Relaxed structures from a DFT study of the gas-phase ligand exchange Ni(CH2CHCH2)Cp + SiH2Cl2 → NiHCp + SiHCl2CH2CHCH2

They can include metastable forms and fragments. Learned potentials proposed many of the starting structures.

The products' complex (8 C, 2 Cl, 12 H, 1 Ni and 1 Si atoms, singlet), relaxed in ωB97X-D3(BJ):
24
pbc="F F F"
Ni -0.685 0.215 0.3
C -1.614 -0.693 -1.2
H -2.166 0.081 -1.74
H -2.203 -1.544 -0.847
C -0.231 -0.806 -1.36
H 0.272 -0.084 -2.013
C 0.554 -2.07 -1.096
H -0.067 -2.815 -0.573
H 0.883 -2.523 -2.048
C -1.606 1.923 1.209
H -2.662 1.993 1.469
C -0.578 1.331 2.009
H -0.709 0.911 3.005
C 0.677 1.471 1.317
H 1.652 1.154 1.683
C 0.402 2.069 0.068
H 1.132 2.277 -0.714
C -1.006 2.335 -0.004
H -1.521 2.786 -0.853
Cl 3.164 -0.246 -0.85
Si 2.068 -1.79 -0.06
H 1.834 -1.509 1.363
H -0.814 -0.98 1.09
Cl 3.224 -3.485 -0.154
